Relaxed point defects in BaBiSbO6 (P312)

Each is one defect in a periodic cell, named by the atoms that it adds and removes. Nearby atoms may have rearranged, and its site needn't be the most stable one. Unless it was free, the lattice is the bulk crystal's, which may come from another functional.

One O vacancy (Ba6Bi6O35Sb6, charge +2), loosely relaxed in r2SCAN:
53
Lattice="8.2031 4.736 0 0 9.4721 0 0 0 11.5745" pbc="T T T"
O 1.64 6.639 1.625
O 7.658 9.533 1.609
O 1.737 2.658 1.665
O 7.097 6.518 1.704
O 7.245 12.36 1.659
O 4.801 4.813 1.807
O 4.491 7.626 1.813
O 4.326 11.258 1.834
Bi 0.006 3.168 2.834
Sb 0.011 6.302 2.78
Sb 5.548 6.292 2.922
Bi 5.572 12.65 2.895
Bi 2.807 7.649 3.022
Sb 2.8 1.828 3.077
O 3.194 9.538 3.798
O 0.791 4.831 3.874
O 6.282 4.81 4.008
O 0.98 7.607 3.999
O 6.494 7.655 4.022
O 6.628 11.179 3.969
O 1.147 1.891 4.122
O 3.864 2.968 4.196
O 3.963 6.43 4.176
Ba 0.017 0.016 5.885
Ba 2.636 4.727 5.935
Ba 5.488 9.467 5.852
O 1.712 2.845 7.539
O 4.807 4.819 7.501
O 7.051 6.532 7.524
O 1.583 6.551 7.536
O 4.456 7.643 7.54
O 7.564 9.545 7.513
O 4.314 11.224 7.526
O 7.186 12.339 7.495
O 2.088 9.539 7.562
Bi 5.436 3.152 8.643
Sb 2.707 1.571 8.712
Sb 5.427 6.318 8.67
Bi 2.715 7.889 8.722
Bi 8.175 7.892 8.696
Sb 8.169 11.058 8.682
O 3.706 2.879 9.832
O 0.594 4.82 9.845
O 6.049 4.803 9.818
O 3.821 6.492 9.849
O 0.943 7.621 9.849
O 6.551 11.269 9.828
O 1.093 1.793 9.872
O 6.43 7.587 9.856
O 3.318 9.547 9.9
Ba 8.069 4.76 11.424
Ba 2.726 4.696 11.496
Ba 5.505 9.49 11.504

One O vacancy (Ba6Bi6O35Sb6, charge +1, atomic moments summing to 0.8 μB), loosely relaxed in r2SCAN:
53
Lattice="8.2031 4.736 0 0 9.4721 0 0 0 11.5745" pbc="T T T"
O 1.611 6.447 1.626
O 4.601 7.576 1.625
O 4.855 4.76 1.722
O 7.615 9.476 1.674
O 7.245 12.302 1.653
O 1.749 2.632 1.766
O 7.151 6.429 1.762
O 4.312 11.203 1.909
Sb 0.036 6.264 2.817
Bi 2.768 7.864 2.775
Sb 5.484 6.292 2.862
Bi 8.184 7.862 2.9
Bi 5.582 12.637 2.891
Sb 2.81 1.813 3.2
O 0.7 4.782 3.978
O 6.199 4.828 4.013
O 3.84 6.521 3.962
O 0.983 7.577 3.971
O 6.425 7.63 4.014
O 6.62 11.184 3.992
O 3.254 9.614 4.055
O 1.13 1.897 4.217
O 3.859 3.066 4.197
Ba 2.672 4.878 5.846
Ba 0.039 9.412 5.814
Ba 5.485 9.448 5.813
O 1.762 2.906 7.548
O 4.808 4.822 7.493
O 7.069 6.524 7.505
O 1.582 6.578 7.543
O 4.449 7.635 7.528
O 7.56 9.564 7.515
O 4.331 11.208 7.537
O 7.195 12.349 7.499
O 2.072 9.551 7.575
Bi 5.441 3.158 8.633
Sb 2.713 1.582 8.709
Sb 5.441 6.323 8.656
Bi 2.722 7.905 8.735
Bi 8.19 7.901 8.667
Sb 8.174 11.068 8.69
O 3.725 2.875 9.838
O 0.594 4.824 9.843
O 6.071 4.812 9.803
O 3.826 6.48 9.832
O 6.433 7.609 9.826
O 6.563 11.297 9.835
O 1.093 1.801 9.863
O 0.953 7.628 9.861
O 3.329 9.56 9.91
Ba 2.718 4.67 11.535
Ba 8.063 4.747 11.454
Ba 5.537 9.524 11.531

One Bi vacancy (Ba6Bi5O36Sb6, charge -5), loosely relaxed in r2SCAN:
53
Lattice="8.2031 4.736 0 0 9.4721 0 0 0 11.5745" pbc="T T T"
Ba 0.125 0.406 0.314
Ba 2.326 4.632 0.31
Ba 5.773 9.171 0.32
O 1.809 2.544 1.47
O 6.767 6.622 1.484
O 7.859 9.769 1.451
O 4.642 4.861 1.69
O 4.403 11.09 1.66
O 7.345 12.482 1.651
O 1.759 6.54 1.931
O 2.064 9.438 1.942
O 4.433 7.737 1.966
Bi 5.476 12.631 2.608
Sb 2.68 1.617 2.893
Sb 0.011 6.255 2.876
Sb 5.526 6.346 2.908
Bi 2.74 7.897 3.178
O 3.807 2.971 3.848
O 6.165 4.692 3.849
O 6.463 11.244 3.818
O 3.801 6.346 4.131
O 0.849 7.767 4.096
O 3.532 9.596 4.134
O 1.441 1.92 4.314
O 0.394 5.046 4.301
O 6.404 7.271 4.33
Ba 2.448 4.429 5.476
Ba 8.103 5.156 5.469
Ba 5.878 9.373 5.467
O 1.733 2.844 7.521
O 4.789 4.813 7.512
O 7.059 6.537 7.529
O 7.599 9.546 7.522
O 4.36 11.214 7.503
O 7.242 12.38 7.503
O 1.653 6.455 7.575
O 4.518 7.679 7.578
O 2.027 9.536 7.577
Sb 5.436 6.297 8.684
Bi 2.736 7.887 8.708
Bi 8.201 7.888 8.679
Sb 2.755 11.032 8.678
Sb 8.197 11.077 8.677
Bi 5.469 12.622 8.652
O 1.132 1.8 9.834
O 3.685 2.939 9.78
O 0.595 4.814 9.833
O 6.167 4.803 9.787
O 0.957 7.642 9.85
O 6.465 7.58 9.839
O 6.539 11.182 9.78
O 3.829 6.471 9.856
O 3.401 9.553 9.854

One Bi vacancy (Ba6Bi5O36Sb6, charge -4, atomic moments summing to 0.9 μB), loosely relaxed in r2SCAN:
53
Lattice="8.2031 4.736 0 0 9.4721 0 0 0 11.5745" pbc="T T T"
Ba 2.384 4.656 0.25
Ba 0.091 0.348 0.255
Ba 5.751 9.21 0.27
O 1.774 2.581 1.505
O 6.805 6.624 1.508
O 7.872 9.718 1.474
O 4.364 11.127 1.648
O 7.327 12.427 1.64
O 4.678 4.866 1.693
O 1.757 6.534 1.912
O 2.046 9.455 1.93
O 4.457 7.751 1.96
Bi 5.477 12.627 2.64
Sb 2.687 1.614 2.893
Sb 0.014 6.25 2.874
Sb 5.534 6.345 2.909
Bi 2.742 7.899 3.145
O 6.464 11.213 3.825
O 3.788 2.976 3.861
O 6.173 4.694 3.865
O 3.832 6.384 4.134
O 0.862 7.727 4.094
O 3.476 9.611 4.145
O 1.394 1.941 4.278
O 0.417 5.003 4.271
O 6.44 7.279 4.315
Ba 2.496 4.481 5.54
Ba 8.107 5.103 5.525
Ba 5.826 9.363 5.516
O 1.73 2.841 7.516
O 4.794 4.815 7.508
O 7.058 6.543 7.527
O 7.603 9.547 7.516
O 4.357 11.216 7.5
O 7.241 12.379 7.499
O 1.652 6.462 7.573
O 4.513 7.678 7.577
O 2.027 9.537 7.578
Bi 5.468 12.623 8.649
Sb 5.436 6.299 8.685
Bi 2.735 7.889 8.711
Bi 8.202 7.89 8.68
Sb 2.753 11.035 8.68
Sb 8.197 11.077 8.676
O 1.134 1.808 9.842
O 3.688 2.939 9.781
O 0.591 4.816 9.836
O 6.162 4.802 9.788
O 6.467 7.579 9.842
O 6.54 11.186 9.781
O 3.831 6.474 9.86
O 0.957 7.639 9.854
O 3.397 9.556 9.859

One Sb vacancy (Ba6Bi6O36Sb5, charge -5), loosely relaxed in r2SCAN:
53
Lattice="8.2031 4.736 0 0 9.4721 0 0 0 11.5745" pbc="T T T"
Ba 0.268 0.252 0.275
Ba 2.813 4.387 0.274
Ba 5.127 9.571 0.277
O 1.287 2.718 1.314
O 2.478 9.22 1.326
O 4.455 11.745 1.299
O 7.472 9.515 1.64
O 7.249 12.463 1.64
O 1.705 6.443 1.657
O 4.699 4.92 1.956
O 7.056 6.36 1.951
O 4.641 7.682 1.965
Sb 8.2 11.052 2.664
Bi 0.074 3.118 2.886
Bi 2.74 7.975 2.904
Bi 5.404 12.589 2.878
Sb 5.468 6.316 3.122
O 0.754 4.918 3.835
O 0.826 7.679 3.829
O 6.604 11.085 3.822
O 6.212 4.775 4.131
O 3.771 6.441 4.146
O 6.44 7.716 4.143
O 1.03 2.264 4.456
O 4.191 2.721 4.455
O 2.993 9.221 4.482
Ba 2.655 4.386 5.511
Ba 0.345 9.583 5.51
Ba 5.212 9.717 5.504
O 1.742 2.87 7.535
O 1.634 6.49 7.494
O 2.11 9.542 7.543
O 7.531 9.543 7.494
O 4.346 11.265 7.536
O 7.235 12.385 7.491
O 4.762 4.826 7.587
O 7.104 6.45 7.586
O 4.535 7.673 7.586
Sb 8.198 11.052 8.634
Sb 2.731 1.579 8.679
Sb 5.464 6.317 8.725
Bi 2.738 7.863 8.681
Bi 8.181 7.907 8.679
Bi 5.496 12.642 8.679
O 1.117 1.789 9.818
O 3.726 2.874 9.814
O 0.701 4.829 9.773
O 0.936 7.669 9.772
O 3.352 9.548 9.824
O 6.558 11.18 9.773
O 6.134 4.812 9.866
O 3.827 6.483 9.868
O 6.439 7.647 9.865

One Sb vacancy (Ba6Bi6O36Sb5, charge -4, atomic moments summing to 0.8 μB), loosely relaxed in r2SCAN:
53
Lattice="8.2031 4.736 0 0 9.4721 0 0 0 11.5745" pbc="T T T"
Ba 0.233 0.194 0.222
Ba 2.826 4.447 0.22
Ba 5.154 9.587 0.242
O 4.403 11.758 1.31
O 1.353 2.691 1.356
O 2.455 9.26 1.351
O 7.53 9.484 1.62
O 7.214 12.421 1.632
O 1.699 6.458 1.658
O 4.7 4.935 1.947
O 7.076 6.367 1.942
O 4.652 7.72 1.979
Sb 8.2 11.041 2.676
Bi 0.067 3.119 2.894
Bi 5.392 3.125 2.884
Bi 2.726 7.977 2.897
Sb 5.475 6.326 3.109
O 0.761 4.898 3.844
O 0.818 7.669 3.84
O 6.579 11.057 3.803
O 6.193 4.775 4.127
O 3.789 6.496 4.156
O 6.488 7.685 4.165
O 1.087 2.215 4.422
O 4.149 2.714 4.433
O 2.96 9.258 4.469
Ba 5.217 9.69 5.54
Ba 2.688 4.441 5.562
Ba 0.295 9.54 5.565
O 1.737 2.867 7.527
O 1.633 6.494 7.49
O 2.111 9.542 7.541
O 7.533 9.542 7.489
O 4.343 11.269 7.53
O 7.234 12.382 7.487
O 4.767 4.827 7.583
O 7.104 6.452 7.583
O 4.532 7.671 7.584
Sb 8.198 11.05 8.633
Sb 2.729 1.581 8.678
Sb 5.465 6.318 8.725
Bi 2.738 7.864 8.683
Bi 8.18 7.907 8.678
Bi 5.495 12.642 8.676
O 1.117 1.796 9.827
O 3.728 2.872 9.816
O 0.7 4.829 9.775
O 0.937 7.664 9.774
O 3.346 9.549 9.83
O 6.559 11.183 9.774
O 6.13 4.81 9.868
O 3.829 6.487 9.87
O 6.441 7.646 9.868

One interstitial O atom (Ba6Bi6O37Sb6, charge -2), loosely relaxed in r2SCAN:
55
Lattice="8.2031 4.736 0 0 9.4721 0 0 0 11.5745" pbc="T T T"
Ba 0.006 0.005 0.007
Ba 2.652 4.684 0.12
Ba 5.566 9.577 0.243
O 8.021 9.471 1.478
O 4.15 11.499 1.556
O 1.674 2.788 1.673
O 4.816 4.718 1.749
O 7.029 6.489 1.66
O 4.447 7.551 1.66
O 2.091 9.513 1.686
O 1.572 6.506 1.777
O 7.329 12.507 1.821
Sb 2.71 1.564 2.828
Sb 5.426 6.251 2.838
Bi 8.158 7.875 2.813
O 6.123 10.37 2.826
Bi 2.72 7.861 2.864
Sb 8.075 11.036 2.957
Bi 5.512 12.501 2.956
O 1.072 1.744 3.983
O 3.84 6.489 4.012
O 6.416 7.585 3.972
O 3.388 9.545 3.974
O 3.693 2.803 4.071
O 0.445 4.763 4.119
O 6.001 4.839 4.055
O 1.127 7.486 4.128
O 6.92 11.905 4.523
Ba 5.637 9.688 5.512
Ba 2.71 4.783 5.702
Ba 8.119 14.073 5.653
O 1.766 2.917 7.509
O 4.82 4.809 7.507
O 1.617 6.523 7.525
O 7.098 6.492 7.509
O 4.505 7.65 7.487
O 2.053 9.557 7.529
O 7.556 9.574 7.521
O 4.367 11.244 7.514
O 7.234 12.38 7.573
Sb 5.459 6.331 8.649
Sb 2.731 1.586 8.656
Bi 5.463 3.162 8.688
Sb 0.006 6.325 8.699
Bi 2.762 7.911 8.663
Bi 8.195 7.898 8.651
O 1.109 1.784 9.812
O 3.692 2.915 9.807
O 0.65 4.809 9.816
O 6.114 4.833 9.811
O 3.829 6.477 9.794
O 1.008 7.624 9.84
O 6.437 7.645 9.808
O 3.396 9.571 9.823
O 6.588 11.262 9.868

One interstitial Ba atom (Ba7Bi6O36Sb6, charge +2), loosely relaxed in r2SCAN:
55
Lattice="8.2031 4.736 0 0 9.4721 0 0 0 11.5745" pbc="T T T"
Ba 2.339 4.931 0.017
Ba 5.458 8.925 0.039
Ba 0.435 9.719 0.004
Ba 5.517 12.572 0.022
O 1.799 2.758 1.644
O 7 6.472 1.659
O 7.597 9.579 1.666
O 1.567 6.592 1.813
O 4.396 7.433 1.798
O 2.263 9.474 1.793
O 4.762 4.666 1.991
O 4.487 11.174 1.982
O 7.2 12.441 2.007
Bi 0.008 3.11 2.78
Sb 5.463 6.246 2.978
Sb 2.758 11.006 2.957
Sb 8.193 11.019 2.977
Bi 2.744 7.84 3.054
Bi 5.477 12.58 3.325
O 1.067 1.734 3.956
O 0.655 4.711 3.975
O 6.498 7.603 3.973
O 3.615 2.852 4.212
O 6.156 4.843 4.245
O 3.92 6.534 4.218
O 1.016 7.482 4.213
O 3.292 9.528 4.198
O 6.623 11.103 4.23
Ba 2.551 4.818 5.81
Ba 5.478 9.207 5.812
Ba 0.212 9.563 5.808
O 1.741 2.773 7.401
O 4.781 4.884 7.407
O 7.039 6.56 7.418
O 7.679 9.554 7.395
O 4.326 11.158 7.378
O 7.338 12.356 7.377
O 1.693 6.519 7.641
O 4.479 7.654 7.669
O 2.099 9.484 7.651
Bi 5.491 12.615 8.293
Bi 0.02 3.145 8.563
Sb 8.199 11.043 8.631
Sb 2.765 11.055 8.644
Sb 5.494 6.283 8.665
Bi 2.755 7.881 8.839
O 3.78 2.987 9.625
O 6.208 4.7 9.641
O 6.472 11.191 9.605
O 1.205 1.925 9.824
O 0.511 4.79 9.802
O 6.577 7.47 9.831
O 0.944 7.545 9.943
O 3.949 6.498 9.973
O 3.342 9.616 9.963

One interstitial Bi atom (Ba6Bi7O36Sb6, charge +5), loosely relaxed in r2SCAN:
55
Lattice="8.2031 4.736 0 0 9.4721 0 0 0 11.5745" pbc="T T T"
Ba 2.741 5.164 0
Ba 5.905 9.232 0.01
Bi 2.756 11.015 0.005
Ba 7.805 13.973 0.004
O 1.895 2.813 1.556
O 4.939 4.756 1.639
O 2.096 9.643 1.559
O 4.282 11.144 1.556
O 1.561 6.647 1.684
O 7.107 6.585 1.65
O 4.46 7.573 1.66
O 7.805 9.525 1.672
O 7.161 12.163 1.663
Sb 5.493 6.294 2.834
Sb 0.028 6.296 2.914
Bi 2.775 7.804 2.886
Bi 8.172 7.901 2.895
Bi 5.554 12.642 2.872
Sb 2.757 11.032 2.981
O 1.125 1.803 3.987
O 3.793 2.859 3.97
O 0.674 4.782 4.046
O 6.198 4.815 3.967
O 3.867 6.411 3.977
O 1.006 7.638 4.024
O 6.425 7.624 3.989
O 3.363 9.493 3.984
O 6.574 11.198 4.016
Ba 2.749 4.761 5.792
Ba 5.54 9.428 5.789
Ba 8.177 14.165 5.791
O 7.117 6.482 7.549
O 1.713 2.858 7.611
O 4.809 4.776 7.55
O 1.636 6.426 7.607
O 4.506 7.646 7.559
O 2.13 9.488 7.612
O 7.521 9.554 7.603
O 4.373 11.28 7.596
O 7.286 12.368 7.594
Sb 2.743 11.03 8.605
Sb 0.007 6.295 8.746
Sb 5.47 6.294 8.667
Bi 2.744 7.803 8.703
Bi 8.156 7.908 8.701
Bi 5.541 12.634 8.691
O 0.556 4.757 9.944
O 5.924 4.789 9.901
O 3.945 6.634 9.906
O 6.553 7.422 9.913
O 1.057 7.553 9.932
O 6.591 11.301 9.925
O 1.223 1.672 10.035
O 3.614 2.813 10.029
O 3.409 9.643 10.022

One interstitial Bi atom (Ba6Bi7O36Sb6, charge +4, atomic moments summing to 0.9 μB), loosely relaxed in r2SCAN:
55
Lattice="8.2031 4.736 0 0 9.4721 0 0 0 11.5745" pbc="T T T"
Bi 2.733 1.579 0
Ba 7.807 4.509 0.005
Ba 5.87 9.244 0
O 4.912 4.766 1.635
O 7.088 6.604 1.636
O 4.417 7.582 1.629
O 1.853 2.859 1.671
O 1.538 6.645 1.713
O 2.071 9.643 1.67
O 7.721 9.553 1.712
O 4.283 11.177 1.671
O 7.152 12.218 1.71
Sb 5.463 6.318 2.806
Bi 2.747 7.856 2.89
Bi 8.176 7.91 2.895
Sb 8.202 11.049 2.942
Bi 5.498 12.643 2.891
Sb 2.734 1.579 3.047
O 1.084 1.805 4.044
O 3.76 2.892 4.044
O 6.152 4.843 3.957
O 3.849 6.449 3.962
O 6.403 7.642 3.96
O 3.358 9.507 4.044
O 0.64 4.795 4.069
O 1 7.631 4.057
O 6.563 11.249 4.061
Ba 8.125 4.691 5.786
Ba 2.737 4.829 5.788
Ba 5.549 9.428 5.784
O 1.712 2.897 7.528
O 4.825 4.794 7.517
O 7.103 6.526 7.51
O 4.475 7.637 7.504
O 2.108 9.508 7.531
O 4.381 11.284 7.529
O 1.616 6.461 7.613
O 7.516 9.581 7.611
O 7.273 12.383 7.615
Sb 2.733 1.582 8.527
Sb 5.463 6.321 8.631
Bi 2.739 7.859 8.68
Bi 8.179 7.918 8.681
Bi 5.499 12.643 8.684
Sb -0.001 6.314 8.767
O 1.184 1.705 9.904
O 3.618 2.86 9.906
O 0.563 4.771 9.944
O 5.951 4.823 9.86
O 3.93 6.644 9.866
O 6.524 7.485 9.857
O 1.062 7.575 9.937
O 3.397 9.648 9.899
O 6.582 11.335 9.94
Ba 2.736 5.198 11.571

One interstitial Sb atom (Ba6Bi6O36Sb7, charge +5), loosely relaxed in r2SCAN:
55
Lattice="8.2031 4.736 0 0 9.4721 0 0 0 11.5745" pbc="T T T"
Ba 5.889 9.246 0.005
Sb 2.757 11.016 0.007
Ba 7.833 13.986 0.01
O 1.904 2.762 1.405
O 2.127 9.665 1.415
O 4.24 11.144 1.407
O 4.935 4.766 1.643
O 7.151 12.147 1.638
O 1.548 6.649 1.655
O 7.095 6.571 1.66
O 4.47 7.56 1.654
O 7.808 9.52 1.652
Bi 2.771 7.8 2.847
Bi 5.557 12.644 2.849
Sb 0.024 6.291 2.897
Sb 5.487 6.292 2.853
Bi 8.158 7.9 2.875
Sb 2.753 11.027 2.868
O 1.134 1.786 3.901
O 3.77 2.852 3.881
O 3.363 9.507 3.897
O 0.685 4.777 4.023
O 6.184 4.803 3.981
O 3.849 6.421 3.978
O 6.426 7.629 3.997
O 0.997 7.652 3.989
O 6.565 11.19 3.995
Ba 2.749 4.738 5.793
Ba 0.005 9.442 5.79
Ba 5.504 9.446 5.792
O 4.798 4.776 7.572
O 1.65 6.443 7.599
O 7.129 6.477 7.567
O 4.508 7.66 7.589
O 7.528 9.552 7.588
O 7.281 12.378 7.587
O 1.738 2.86 7.705
O 2.127 9.512 7.706
O 4.359 11.271 7.688
Sb 0.014 6.301 8.726
Sb 5.476 6.294 8.678
Bi 2.743 7.802 8.739
Bi 8.15 7.923 8.717
Sb 2.744 11.034 8.728
Bi 5.552 12.64 8.714
O 0.563 4.773 9.933
O 5.929 4.794 9.92
O 3.957 6.638 9.928
O 6.558 7.42 9.927
O 1.046 7.549 9.934
O 6.607 11.298 9.917
O 1.271 1.678 10.191
O 3.61 2.768 10.186
O 3.386 9.669 10.176
Ba 2.74 5.13 11.573

One interstitial Sb atom (Ba6Bi6O36Sb7, charge +4, atomic moments summing to 0.8 μB), loosely relaxed in r2SCAN:
55
Lattice="8.2031 4.736 0 0 9.4721 0 0 0 11.5745" pbc="T T T"
Ba 2.744 5.139 0.003
Ba 5.87 9.24 0.006
Sb 2.755 11.022 0.007
Ba 7.843 13.98 0.005
O 1.87 2.768 1.485
O 2.15 9.646 1.487
O 4.254 11.19 1.487
O 4.936 4.768 1.625
O 7.095 6.572 1.635
O 4.459 7.557 1.638
O 1.554 6.622 1.692
O 7.759 9.535 1.685
O 7.181 12.188 1.68
Sb 5.488 6.293 2.824
Bi 5.53 12.633 2.848
Sb 0.02 6.293 2.927
Bi 2.769 7.824 2.86
Bi 8.182 7.886 2.863
Sb 2.754 11.03 2.929
O 1.116 1.752 3.943
O 3.747 2.88 3.935
O 3.398 9.514 3.947
O 0.675 4.768 4.041
O 6.173 4.807 3.962
O 3.862 6.432 3.967
O 1.011 7.624 4.035
O 6.433 7.621 3.972
O 6.568 11.21 4.026
Ba 2.752 4.784 5.791
Ba 5.551 9.42 5.791
Ba 8.158 14.152 5.791
O 4.824 4.769 7.549
O 7.128 6.49 7.545
O 4.497 7.639 7.548
O 1.636 6.449 7.616
O 2.092 9.512 7.648
O 7.535 9.546 7.612
O 4.379 11.232 7.638
O 7.275 12.364 7.609
O 1.76 2.882 7.65
Sb 5.477 6.298 8.653
Bi 2.748 7.827 8.727
Bi 8.18 7.904 8.727
Sb 2.747 11.028 8.659
Bi 5.529 12.619 8.723
Sb 0.007 6.294 8.756
O 5.962 4.804 9.888
O 3.946 6.607 9.893
O 6.533 7.448 9.898
O 1.056 7.541 9.946
O 6.608 11.299 9.948
O 0.572 4.77 9.953
O 1.256 1.72 10.107
O 3.644 2.766 10.102
O 3.358 9.646 10.092

O in place of one Ba atom (Ba5Bi6O37Sb6, charge +2, atomic moments summing to 1.7 μB), loosely relaxed in r2SCAN:
54
Lattice="8.2031 4.736 0 0 9.4721 0 0 0 11.5745" pbc="T T T"
Ba 2.701 4.675 0.016
Ba 5.547 9.483 0.047
O 0.616 9.817 0.378
O 1.664 6.517 1.708
O 7.05 6.577 1.743
O 7.668 9.509 1.661
O 7.231 12.299 1.655
O 1.757 2.746 1.766
O 4.313 11.263 1.835
O 4.708 4.836 1.89
O 4.486 7.653 1.859
Sb 8.2 11.026 2.817
Bi 8.186 7.886 2.899
Bi 5.589 12.665 2.871
Sb 5.538 6.296 2.969
Bi 2.77 7.672 3.018
Sb 2.82 1.832 3.112
O 3.179 9.539 3.848
O 0.714 4.824 3.973
O 6.274 4.805 4.042
O 0.962 7.618 4.016
O 6.614 11.199 4.009
O 6.485 7.623 4.128
O 1.182 1.921 4.192
O 3.918 2.934 4.235
O 3.936 6.476 4.206
Ba 0.07 9.452 5.821
Ba 5.509 9.491 5.793
Ba 2.664 4.696 5.903
O 1.626 6.533 7.52
O 4.461 7.627 7.538
O 7.614 9.535 7.506
O 4.351 11.216 7.517
O 1.757 2.822 7.64
O 4.87 4.777 7.577
O 7.145 6.401 7.618
O 2.064 9.522 7.629
O 7.278 12.399 7.591
Sb 0.037 6.291 8.709
Sb 5.455 6.35 8.653
Bi 8.179 7.894 8.708
Sb 2.793 10.988 8.732
Bi 5.49 12.557 8.67
Bi 2.724 7.856 8.762
O 3.89 6.393 9.849
O 6.405 7.659 9.804
O 6.571 11.169 9.799
O 3.766 2.843 9.866
O 0.633 4.761 9.863
O 1.058 7.463 9.937
O 3.429 9.508 9.89
O 1.193 1.853 9.996
O 5.98 4.836 9.983
O 0.502 0.345 10.762

O in place of one Ba atom (Ba5Bi6O37Sb6, charge -2, atomic moments summing to 1.7 μB), loosely relaxed in r2SCAN:
54
Lattice="8.2031 4.736 0 0 9.4721 0 0 0 11.5745" pbc="T T T"
Ba 5.434 9.467 0.014
O 7.558 9.514 1.744
O 4.36 11.257 1.741
O 7.211 12.291 1.707
O 1.812 2.963 1.837
O 4.758 4.835 1.787
O 1.657 6.43 1.796
O 7.057 6.533 1.78
O 4.478 7.634 1.755
O 2.131 9.574 1.756
Sb 5.454 6.332 2.921
Bi 2.705 7.917 2.883
Bi 8.198 7.859 2.911
Sb 2.75 11.048 2.921
Sb 8.196 11.032 2.882
Bi 5.504 12.643 2.853
O 0.958 7.622 4.039
O 1.131 1.772 4.097
O 3.782 2.848 4.075
O 0.612 4.8 4.071
O 6.079 4.816 4.074
O 3.826 6.541 4.064
O 6.438 7.626 4.106
O 3.377 9.542 4.095
O 6.591 11.262 4.061
Ba 2.775 4.692 5.789
Ba 5.504 9.556 5.794
Ba 8.183 14.16 5.787
O 4.395 7.697 7.437
O 7.694 9.449 7.398
O 7.262 12.215 7.424
O 1.778 2.836 7.469
O 1.682 6.475 7.456
O 7.07 6.503 7.482
O 2.019 9.537 7.532
O 4.313 11.224 7.527
O 4.841 4.884 7.639
Bi 0.043 3.105 8.648
Sb 0.046 6.22 8.597
Sb 5.416 6.483 8.583
Bi 2.656 7.897 8.683
Sb 2.715 11.023 8.69
Bi 5.504 12.51 8.749
O 0.781 4.741 9.732
O 6.375 7.83 9.652
O 6.642 10.937 9.739
O 1.073 1.713 9.787
O 3.86 6.556 9.816
O 0.949 7.522 9.793
O 3.425 9.509 9.781
O 3.646 2.797 9.924
O 6.136 5.046 10.024
O 7.141 5.313 10.845
Ba 2.717 4.737 11.565

O in place of one Ba atom (Ba5Bi6O37Sb6, charge -4), loosely relaxed in r2SCAN:
54
Lattice="8.2031 4.736 0 0 9.4721 0 0 0 11.5745" pbc="T T T"
Ba 2.74 4.755 0.008
Ba 5.381 9.417 0.027
O 1.396 10.138 0.402
O 2.482 9.874 1.246
O 4.461 7.518 1.61
O 7.036 6.466 1.713
O 4.464 11.391 1.694
O 4.789 4.785 1.775
O 1.823 3.084 1.862
O 1.549 6.062 1.946
O 7.353 9.467 1.892
O 7.401 12.329 1.934
Bi 2.573 7.87 2.793
Sb 2.845 1.711 2.874
Sb 5.403 6.334 2.85
Bi 8.162 7.761 2.853
Bi 5.595 12.671 2.907
Sb 8.161 10.886 3.076
O 1.121 1.575 3.903
O 3.517 9.695 3.914
O 3.752 3.023 4.037
O 3.845 6.578 4.028
O 6.126 4.863 4.064
O 6.423 7.554 4.061
O 0.449 4.564 4.218
O 6.489 11.195 4.166
O 0.944 7.283 4.346
Ba 2.658 4.907 5.71
Ba 8.201 14.123 5.747
Ba 5.428 9.356 5.764
O 1.823 2.885 7.432
O 6.956 6.463 7.417
O 4.319 7.537 7.426
O 4.726 4.767 7.476
O 1.541 6.526 7.511
O 2.052 9.557 7.481
O 7.519 9.588 7.518
O 4.39 11.225 7.518
O 7.214 12.398 7.551
Sb 2.729 1.594 8.634
Sb 5.375 6.303 8.608
Bi 5.458 3.175 8.692
Bi 8.175 7.842 8.668
Bi 2.64 7.908 8.691
Sb 8.152 11.041 8.715
O 6.251 7.692 9.703
O 3.484 9.546 9.699
O 3.704 2.883 9.822
O 5.993 4.85 9.806
O 3.747 6.483 9.779
O 0.933 7.614 9.84
O 6.503 11.2 9.822
O 1.18 1.774 9.858
O 0.595 4.84 9.872

O in place of one Ba atom (Ba5Bi6O37Sb6, charge +3, atomic moments summing to 0.8 μB), loosely relaxed in r2SCAN:
54
Lattice="8.2031 4.736 0 0 9.4721 0 0 0 11.5745" pbc="T T T"
Ba 5.598 9.524 0.036
O 0.037 0.817 0.635
O 7.248 6.621 1.414
O 7.81 9.494 1.625
O 7.327 12.233 1.609
O 1.773 6.505 1.719
O 1.93 2.729 1.759
O 4.826 4.749 1.761
O 4.567 7.575 1.76
O 4.419 11.176 1.855
Bi 0.178 3.172 2.843
Sb 5.601 6.216 2.811
Sb 0.104 6.286 2.817
Bi 5.693 12.602 2.819
Bi 2.892 7.627 3.028
Sb 2.94 1.784 3.132
O 6.488 4.807 3.835
O 6.583 7.591 3.838
O 3.31 9.491 3.854
O 0.804 4.814 3.981
O 1.08 7.597 4.025
O 6.721 11.19 4.01
O 4.089 6.388 4.141
O 1.264 1.875 4.162
O 4.026 2.938 4.216
Ba 5.561 9.472 5.803
Ba 0.055 9.395 5.856
Ba 2.656 4.657 5.956
O 1.57 6.517 7.53
O 4.386 7.634 7.536
O 7.59 9.522 7.536
O 4.271 11.189 7.537
O 4.851 4.764 7.555
O 7.104 6.426 7.635
O 7.193 12.354 7.553
O 1.959 9.528 7.717
O 1.697 2.813 7.837
Sb 5.394 6.347 8.631
Sb 8.185 11.048 8.724
Bi 5.429 12.542 8.664
Bi 2.648 7.831 8.792
Bi 8.083 7.913 8.795
Sb 2.763 10.942 8.803
O 3.817 6.347 9.802
O 6.287 7.656 9.822
O 6.513 11.188 9.801
O 3.717 2.799 9.911
O 0.516 4.792 9.934
O 0.967 7.508 9.948
O 3.388 9.47 9.943
O 5.861 4.826 10.011
O 0.98 1.88 10.295
O 8.187 5.606 10.947
Ba 2.684 4.69 11.543
